Relaxed structures from a DFT study of As on Ga's site at the extrinsic stacking fault on (111) in GaAs (F-43m)

They can include metastable forms, forms that only their symmetry keeps from distorting, and reference structures, such as a clean host or a free molecule. Many lattices were held, and may come from another functional. Learned potentials proposed many of the starting structures, and made any amorphous part.

A periodic cell with the fault and a point defect at one site (85 As and 83 Ga atoms), relaxed in r2SCAN:
168
Lattice="12.0318 -6.9465 0 0 13.8931 0 0 0 22.9622" pbc="T T T"
Ga 4.038 -0.015 0.013
Ga 2.009 3.496 0.012
Ga 12.015 6.933 0.013
As 6.022 -3.476 2.436
As 10.031 -3.476 2.435
As 8.026 -0.004 2.437
As 6.019 3.471 2.435
As 10.028 3.471 2.438
As 0.004 6.946 2.436
As 4.013 6.946 2.438
As 8.024 6.942 2.437
As 2.01 10.418 2.435
As 4.028 -0.01 2.461
As 2.009 3.486 2.46
As 12.024 6.937 2.461
Ga 8.026 -4.635 3.253
Ga 2.01 -1.161 3.258
Ga 6.031 -1.167 3.272
Ga 10.032 -1.16 3.253
Ga 0.003 2.315 3.257
Ga 4.016 2.314 3.257
Ga 8.024 2.312 3.253
Ga 2.009 5.798 3.271
Ga 6.019 5.787 3.253
Ga 10.021 5.781 3.271
Ga 0.004 9.262 3.253
Ga 4.016 9.261 3.253
As 8.027 -4.634 5.708
As 2.011 -1.162 5.712
As 6.027 -1.164 5.721
As 10.032 -1.161 5.707
As 0.004 2.314 5.712
As 4.017 2.313 5.712
As 8.025 2.313 5.708
As 2.01 5.793 5.721
As 6.02 5.784 5.707
As 10.026 5.783 5.721
As 0.006 9.261 5.707
As 4.015 9.261 5.707
Ga 10.031 -5.792 6.535
Ga 4.017 -2.319 6.536
Ga 8.031 -2.321 6.538
Ga 2.01 1.156 6.533
Ga 6.022 1.154 6.535
Ga 10.032 1.155 6.527
Ga 0.005 4.63 6.535
Ga 4.015 4.63 6.535
Ga 8.022 4.626 6.538
Ga 2.011 8.107 6.538
Ga 6.021 8.101 6.526
Ga 0.004 11.574 6.535
As 10.03 -5.792 9.003
As 4.014 -2.318 9.004
As 8.027 -2.32 9.005
As 2.009 1.155 9.002
As 6.02 1.155 9.003
As 10.031 1.155 8.994
As 0.004 4.628 9.003
As 4.014 4.628 9.003
As 8.023 4.627 9.005
As 2.009 8.104 9.005
As 6.019 8.101 8.993
As 0.004 11.575 9.003
Ga 2.009 -1.16 9.823
Ga 6.021 -1.161 9.82
Ga 10.031 -1.157 9.818
Ga 0.004 2.312 9.822
Ga 4.014 2.312 9.822
Ga 8.027 2.31 9.818
Ga 2.009 5.787 9.82
Ga 6.018 5.789 9.818
Ga 10.029 5.785 9.82
Ga 0.001 9.259 9.818
Ga 4.017 9.258 9.819
Ga 8.022 9.257 9.818
As 6.02 -1.161 12.273
As 10.029 -1.155 12.268
As 0.001 2.314 12.274
As 4.016 2.314 12.274
As 8.029 2.312 12.268
As 12.03 2.31 12.268
As 2.008 5.788 12.273
As 6.019 5.793 12.268
As 10.029 5.786 12.273
As 4.018 9.257 12.268
As 8.019 9.258 12.267
As 2.008 12.731 12.274
Ga 10.02 -3.47 13.08
Ga 4.015 -0.003 13.094
Ga 8.024 -0.001 13.096
Ga 2.008 3.472 13.094
Ga 6.028 3.477 13.081
Ga 10.03 3.471 13.097
Ga 0.002 6.944 13.097
Ga 4.013 6.943 13.097
Ga 8.024 6.945 13.096
Ga 2.007 10.407 13.081
Ga 6.018 10.417 13.097
Ga 0.002 13.89 13.096
As 10.015 -3.467 15.545
As 6.032 3.48 15.546
As 2.008 10.402 15.546
As 4.017 -0.004 15.565
As 8.024 0.001 15.566
As 2.008 3.475 15.565
As 10.03 3.47 15.567
As 0.001 6.944 15.567
As 4.015 6.944 15.567
As 8.024 6.946 15.566
As 6.017 10.417 15.566
As 0 13.889 15.567
Ga 8.023 -4.632 16.387
Ga 12.018 -4.624 16.351
Ga 6.022 -1.161 16.387
Ga 10.028 -1.159 16.386
Ga 4.029 2.322 16.353
Ga 8.024 2.315 16.387
Ga 2.008 5.79 16.387
Ga 6.021 5.787 16.387
Ga 10.027 5.785 16.387
Ga 0.004 9.259 16.388
Ga 4.014 9.259 16.387
Ga 2.009 12.716 16.353
As 11.919 -4.566 18.79
As 6.018 -1.159 18.843
As 10.018 -1.148 18.842
As 8.038 2.318 18.843
As 4.125 2.378 18.792
As 2.009 5.788 18.843
As 6.03 5.796 18.843
As 10.029 5.787 18.844
As 0 9.245 18.844
As 4.018 9.245 18.843
As 8.008 9.267 18.843
As 2.007 12.606 18.793
Ga 8.025 -2.316 19.664
Ga 12.023 -2.287 19.666
As 2.005 1.157 19.669
Ga 6.049 1.152 19.667
Ga 10.029 1.156 19.664
Ga 8.025 4.629 19.665
Ga 12.016 4.604 19.668
Ga 4.026 4.657 19.667
Ga 2.009 8.104 19.664
Ga 6.018 8.102 19.664
Ga 9.996 8.099 19.667
Ga 4.032 11.551 19.667
As 10.03 -5.79 22.123
As 4.014 -2.318 22.123
As 8.023 -2.316 22.121
As 6.021 1.157 22.123
As 10.03 1.156 22.122
As 0.003 4.629 22.123
As 4.015 4.63 22.124
As 8.026 4.63 22.121
As 2.009 8.101 22.121
As 6.019 8.102 22.122
As 0.004 11.575 22.124
As 2.01 1.155 22.279
Ga 6.021 -3.476 22.942
Ga 10.028 -3.474 22.942
Ga 8.027 -0.001 22.944
Ga 6.021 3.473 22.942
Ga 10.029 3.471 22.944
Ga 0.003 6.946 22.942
Ga 4.015 6.946 22.944
Ga 8.024 6.945 22.943
Ga 2.009 10.416 22.942

A periodic cell with the fault and a point defect at one site (85 As and 83 Ga atoms), relaxed in r2SCAN:
168
Lattice="12.0318 -6.9465 0 0 13.8931 0 0 0 22.9622" pbc="T T T"
As 6.018 -3.475 2.434
As 10.029 -3.475 2.437
As 4.015 -0.001 2.437
As 8.025 -0.002 2.436
As 2.01 3.471 2.437
As 6.021 3.472 2.434
As 10.031 3.471 2.436
As 0.004 6.943 2.434
As 4.014 6.944 2.436
As 8.024 6.946 2.437
As 2.008 10.416 2.437
As 0.005 -0.002 2.593
Ga 8.022 -4.632 3.256
Ga 2.031 -1.173 3.287
Ga 6.021 -1.16 3.256
Ga 10.03 -1.159 3.256
Ga 0.004 2.339 3.287
Ga 4.017 2.315 3.256
Ga 8.025 2.313 3.255
Ga 2.01 5.787 3.255
Ga 6.019 5.787 3.256
Ga 10.01 5.775 3.287
Ga 0.004 9.257 3.255
Ga 4.015 9.259 3.256
As 8.025 -4.632 5.711
As 2.022 -1.167 5.734
As 6.021 -1.162 5.711
As 10.032 -1.158 5.711
As 0.004 2.33 5.734
As 4.015 2.314 5.71
As 8.023 2.314 5.711
As 2.008 5.789 5.711
As 6.019 5.785 5.711
As 10.017 5.78 5.733
As 0.004 9.26 5.71
As 4.017 9.261 5.711
Ga 10.03 -5.789 6.537
Ga 8.028 -2.315 6.533
Ga 2.011 1.157 6.536
Ga 6.021 1.154 6.533
Ga 10.029 1.158 6.533
Ga 4.013 4.631 6.533
Ga 2.012 8.104 6.533
Ga 6.02 8.1 6.533
Ga 0.004 11.575 6.537
Ga 4.025 -2.323 6.553
Ga 0.005 4.642 6.552
Ga 8.016 4.624 6.552
As 10.029 -5.789 9.005
As 4.019 -2.319 9.017
As 8.025 -2.316 9.002
As 2.009 1.158 9.005
As 6.018 1.156 9.002
As 10.03 1.158 9.002
As 0.003 4.637 9.017
As 4.013 4.63 9.002
As 8.019 4.627 9.016
As 2.009 8.105 9.002
As 6.02 8.103 9.002
As 0.003 11.576 9.005
Ga 8.024 -4.632 9.824
Ga 2.009 -1.159 9.823
Ga 6.023 -1.157 9.826
Ga 10.026 -1.156 9.825
Ga 0.003 2.316 9.823
Ga 4.014 2.315 9.823
Ga 8.023 2.31 9.825
Ga 2.012 5.791 9.825
Ga 6.015 5.789 9.825
Ga 10.028 5.787 9.823
Ga 0.003 9.26 9.824
Ga 4.015 9.257 9.826
As 8.022 -4.63 12.276
As 2.007 -1.158 12.275
As 6.02 -1.155 12.276
As 10.026 -1.157 12.275
As 0.002 2.315 12.275
As 4.014 2.316 12.275
As 8.024 2.312 12.275
As 2.011 5.789 12.275
As 6.016 5.791 12.276
As 10.029 5.789 12.275
As 0.002 9.26 12.276
As 4.012 9.259 12.276
Ga 6.014 -3.471 13.093
Ga 10.028 -3.473 13.096
Ga 0.002 0 13.098
Ga 4.013 0 13.096
Ga 8.023 -0.001 13.103
Ga 2.007 3.473 13.096
Ga 6.022 3.475 13.093
Ga 10.028 3.472 13.096
Ga 0.002 6.941 13.093
Ga 4.013 6.946 13.104
Ga 8.023 6.946 13.096
Ga 2.007 10.419 13.096
As 6.009 -3.469 15.559
As 10.027 -3.474 15.564
As 0.002 -0.001 15.568
As 4.012 0.001 15.564
As 8.023 -0.001 15.572
As 2.008 3.472 15.564
As 6.026 3.477 15.559
As 10.029 3.472 15.564
As 0.002 6.936 15.559
As 4.013 6.945 15.572
As 8.023 6.947 15.565
As 2.006 10.418 15.565
Ga 8.013 -4.625 16.372
Ga 2.008 -1.159 16.384
Ga 6.016 -1.157 16.387
Ga 10.029 -1.161 16.388
Ga 0.002 2.316 16.384
Ga 4.023 2.321 16.372
Ga 8.025 2.316 16.388
Ga 2.008 5.786 16.387
Ga 6.02 5.789 16.388
Ga 10.028 5.787 16.384
Ga 0.002 9.25 16.372
Ga 4.011 9.262 16.387
As 8.009 -4.625 18.822
As 2.01 -1.162 18.841
As 6.017 -1.159 18.843
As 10.029 -1.161 18.843
As 0.002 2.316 18.84
As 4.027 2.321 18.822
As 8.025 2.313 18.843
As 2.009 5.785 18.843
As 6.019 5.787 18.843
As 10.026 5.785 18.84
As 0.003 9.243 18.822
As 4.012 9.26 18.843
Ga 10.013 -5.781 19.625
Ga 2.023 1.164 19.625
Ga 0.002 11.557 19.625
Ga 4.015 -2.319 19.662
Ga 8.023 -2.317 19.661
Ga 6.02 1.156 19.661
Ga 10.03 1.154 19.661
Ga 0.003 4.631 19.662
Ga 4.015 4.629 19.661
Ga 8.023 4.628 19.662
Ga 2.008 8.101 19.661
Ga 6.018 8.103 19.661
As 9.917 -5.726 22.066
As 4.014 -2.319 22.119
As 8.013 -2.307 22.118
As 10.027 1.14 22.118
As 2.12 1.219 22.066
As 6.033 1.16 22.118
As 0.003 4.628 22.119
As 4.025 4.638 22.118
As 8.025 4.628 22.119
As 2.012 8.086 22.118
As 6.004 8.106 22.118
As 0.003 11.444 22.066
Ga 6.02 -3.476 22.94
Ga 10.017 -3.447 22.943
As 0.003 -0.002 22.944
Ga 4.044 -0.006 22.943
Ga 8.024 -0.002 22.94
Ga 10.012 3.445 22.943
Ga 2.021 3.498 22.943
Ga 6.02 3.471 22.939
Ga 0.004 6.944 22.939
Ga 4.013 6.943 22.94
Ga 7.994 6.941 22.943
Ga 2.027 10.392 22.943
